Relaxed structures: R-3c Al6Ge5(10-11) on Cmcm Ta3N5(001)

1 cell of Al6Ge5(10-11) on 3 of Ta3N5(001), with [1-10-1] along [310]; the film is strained by +1.8% and +0.6% in the plane and −0.9% along its normal. The learned potential PET-MAD placed the film on the substrate, for up to three pairs of terminations. DFT then relaxed up to 6 Å on each side of the interface, with the rest of the substrate held and the rest of the film rigid, and the same atoms of each slab alone.

The interface (36 Al, 30 Ge, 75 N and 45 Ta atoms), relaxed in r2SCAN+rVV10:
186
Lattice="5.811 5.1202 0 -5.811 5.1202 0 0 0 60.48" pbc="T T F"
N -1.94 2.02 6.646
N 1.934 2.02 6.646
N -0.003 7.14 6.646
Ta -0.003 1.461 6.912
Ta -1.94 6.581 6.912
Ta 1.934 6.581 6.912
N -1.939 4.817 7.369
N 1.935 4.817 7.369
N -0.002 9.937 7.369
Ta -1.938 3.241 8.472
Ta 1.936 3.241 8.472
Ta -0.001 8.361 8.472
N -0.001 2.507 8.581
N -1.938 7.627 8.581
N 1.936 7.627 8.581
N -1.935 4.658 9.98
N 1.939 4.658 9.98
N 0.002 9.778 9.98
N -1.938 1.987 10.383
N 1.937 1.987 10.383
N -0.001 7.107 10.383
Ta 0.002 1.381 10.581
Ta -1.935 6.501 10.581
Ta 1.939 6.501 10.581
Ta -1.937 3.752 11.793
Ta 1.937 3.752 11.793
Ta 0 8.872 11.793
N 0 3.158 11.933
N -1.937 8.278 11.933
N 1.937 8.278 11.933
N 0 0.482 12.401
N -1.937 5.602 12.401
N 1.937 5.602 12.401
Ta 0 2.016 13.745
N -1.937 2.694 13.745
N 1.937 2.694 13.745
Ta -1.937 7.136 13.745
Ta 1.937 7.136 13.745
N 0 7.814 13.745
N 0 0.482 15.089
N -1.937 5.602 15.089
N 1.937 5.602 15.089
N 0 3.158 15.556
N -1.937 8.278 15.556
N 1.937 8.278 15.556
Ta -1.937 3.752 15.696
Ta 1.937 3.752 15.696
Ta 0 8.872 15.696
Ta 0 1.369 16.929
Ta -1.937 6.489 16.929
Ta 1.937 6.489 16.929
N -1.937 1.963 17.069
N 1.937 1.963 17.069
N 0 7.083 17.069
N -1.937 4.639 17.537
N 1.937 4.639 17.537
N 0 9.759 17.537
N 0 2.426 18.881
Ta -1.937 3.104 18.881
Ta 1.937 3.104 18.881
N -1.937 7.547 18.881
N 1.937 7.547 18.881
Ta 0 8.224 18.881
N -1.937 4.639 20.225
N 1.937 4.639 20.225
N 0 9.759 20.225
N -1.937 1.963 20.692
N 1.937 1.963 20.692
N 0 7.083 20.692
Ta 0 1.369 20.832
Ta -1.937 6.489 20.832
Ta 1.937 6.489 20.832
Ta -1.937 3.752 22.065
Ta 1.937 3.752 22.065
Ta 0 8.872 22.065
N 0 3.158 22.205
N -1.937 8.278 22.205
N 1.937 8.278 22.205
N 0 0.482 22.673
N -1.937 5.602 22.673
N 1.937 5.602 22.673
Ta 0 2.016 24.017
N -1.937 2.694 24.017
N 1.937 2.694 24.017
Ta -1.937 7.136 24.017
Ta 1.937 7.136 24.017
N 0 7.814 24.017
N 0 0.482 25.361
N -1.937 5.602 25.361
N 1.937 5.602 25.361
N 0 3.158 25.828
N -1.937 8.278 25.828
N 1.937 8.278 25.828
Ta -1.937 3.752 25.968
Ta 1.937 3.752 25.968
Ta 0 8.872 25.968
Ta -0.011 1.387 27.173
Ta -1.932 6.526 27.168
Ta 1.94 6.473 27.184
N 1.931 1.948 27.321
N -1.947 1.982 27.318
N 0.016 7.092 27.317
N 1.93 4.641 27.809
N 0 9.782 27.842
N -1.941 4.673 27.863
N -0.065 2.481 29.116
N -1.888 7.617 29.075
Ta 1.935 3.072 29.19
Ta -1.945 3.174 29.165
N 1.954 7.486 29.173
Ta 0.007 8.262 29.168
N -3.873 6.685 30.531
N -1.927 4.407 30.741
N 1.96 4.424 30.657
Ta -1.935 6.296 30.738
N 0.014 9.555 30.686
Ta -0.015 1.196 30.785
Ta 1.938 6.352 30.895
N -0.013 6.939 30.979
N -1.939 1.788 31.107
Al -2.476 3.329 32.204
Al 0.497 8.438 32.167
Al 2.188 3.799 32.386
Ge -2.523 6.914 33.148
Ge 0.709 1.625 33.272
Ge 1.54 5.773 33.703
Ge -0.028 9.642 34.355
Al 0.367 3.708 34.577
Ge -2.141 3.781 34.758
Al 3.361 4.466 35.118
Al -1.769 6.31 35.334
Al 2.286 7.019 35.732
Al -4.067 5.027 36.094
Ge 1.985 2.574 36.378
Ge 0.036 7.108 36.764
Al -0.555 3.035 37.031
Ge 3.935 6.029 37.433
Al -0.573 9.087 38.085
Ge -0.085 5.165 38.309
Ge -3.869 4.515 38.633
Al 1.746 2.017 38.838
Al 2.237 5.19 39.249
Al -2.421 2.584 39.49
Al -1.932 5.749 39.896
Ge 3.686 3.255 40.101
Ge -0.099 2.602 40.428
Al 0.392 8.926 40.655
Ge 1.641 6.773 41.236
Al 0.393 4.618 41.815
Ge -0.1 0.707 42.042
Ge -2.127 5.181 42.366
Al -1.922 7.805 42.574
Al 3.39 5.861 42.982
Al -3.574 3.247 43.218
Al -4.066 6.424 43.627
Ge 1.947 3.928 43.834
Ge -0.082 8.392 44.166
Al -0.578 4.481 44.378
Ge -1.822 2.328 44.967
Al 5.238 5.295 45.549
Ge -0.085 6.492 45.773
Ge -3.869 5.842 46.097
Al 1.745 3.345 46.302
Al 2.237 6.518 46.713
Al -2.421 3.911 46.954
Al -1.932 7.077 47.36
Ge 3.686 4.582 47.565
Ge -0.099 3.93 47.892
Al -5.419 5.133 48.119
Ge 1.641 8.101 48.7
Al 0.369 6.013 49.053
Ge -0.068 2.018 49.59
Ge -2.321 6.427 49.728
Al 3.903 3.895 50.018
Al -2.422 2.174 50.522
Al -3.639 4.554 50.903
Ge 1.949 5.289 51.019
Al 1.779 2.687 51.253
Al -0.627 5.736 51.451
Ge -0.157 9.263 51.834
Al -0.467 1.461 52.431
Ge -1.809 3.757 52.634
Al 0.971 4.859 53.315
Al -2.446 6.178 53.427
Ge -0.191 7.234 53.514
Ge 1.355 2.411 53.814

The strained slab of R-3c Al6Ge5(10-11) alone (36 Al and 30 Ge atoms), relaxed in r2SCAN+rVV10:
66
Lattice="5.811 5.1202 0 -5.811 5.1202 0 0 0 34.56" pbc="T T F"
Ge -1.554 6.804 6.57
Ge 0.166 1.438 6.853
Al 2.298 3.038 7.021
Al -3.411 5.28 7.176
Ge 1.785 5.391 7.814
Al 0.384 7.484 7.913
Al 0.213 3.486 8.581
Ge 0.042 9.877 8.691
Ge -2.271 3.765 8.929
Al -1.891 6.464 9.192
Al 3.465 4.523 9.565
Al 2.272 6.923 9.919
Al -3.978 5.152 10.374
Ge 1.967 2.642 10.506
Ge -0.062 7.096 10.832
Al -0.562 3.122 11.141
Ge 4.02 6.092 11.659
Al -0.534 9.103 12.25
Ge -0.045 5.18 12.473
Ge -3.83 4.53 12.798
Al 1.785 2.033 13.002
Al 2.277 5.206 13.414
Al -2.381 2.599 13.654
Al -1.892 5.765 14.06
Ge -2.086 8.391 14.266
Ge -0.059 2.618 14.592
Al 0.431 8.941 14.82
Ge 1.681 6.789 15.401
Al 0.432 4.633 15.979
Ge -0.06 0.722 16.206
Ge -2.087 5.197 16.53
Al -1.883 7.821 16.739
Al 3.429 5.877 17.147
Al -3.535 3.262 17.383
Al -4.027 6.439 17.791
Ge 1.986 3.943 17.999
Ge -0.043 8.408 18.33
Al -0.538 4.497 18.543
Ge -1.783 2.344 19.132
Al 5.277 5.31 19.714
Ge -0.045 6.508 19.938
Ge -3.83 5.858 20.262
Al 1.785 3.36 20.467
Al 2.277 6.533 20.878
Al -2.381 3.927 21.118
Al -1.892 7.092 21.524
Ge 3.726 4.598 21.73
Ge -0.059 3.945 22.056
Al -5.38 5.149 22.284
Ge 1.681 8.116 22.865
Al 0.408 6.029 23.218
Ge -0.028 2.033 23.754
Ge -2.282 6.443 23.893
Al 3.942 3.911 24.182
Al -2.382 2.19 24.686
Al -3.599 4.569 25.067
Ge 1.989 5.304 25.183
Al 1.819 2.703 25.418
Al -0.587 5.751 25.616
Ge -0.118 9.278 25.999
Al -0.428 1.477 26.595
Ge -1.77 3.773 26.799
Al 1.011 4.875 27.48
Al -2.406 6.193 27.592
Ge -0.152 7.25 27.679
Ge 1.394 2.427 27.978
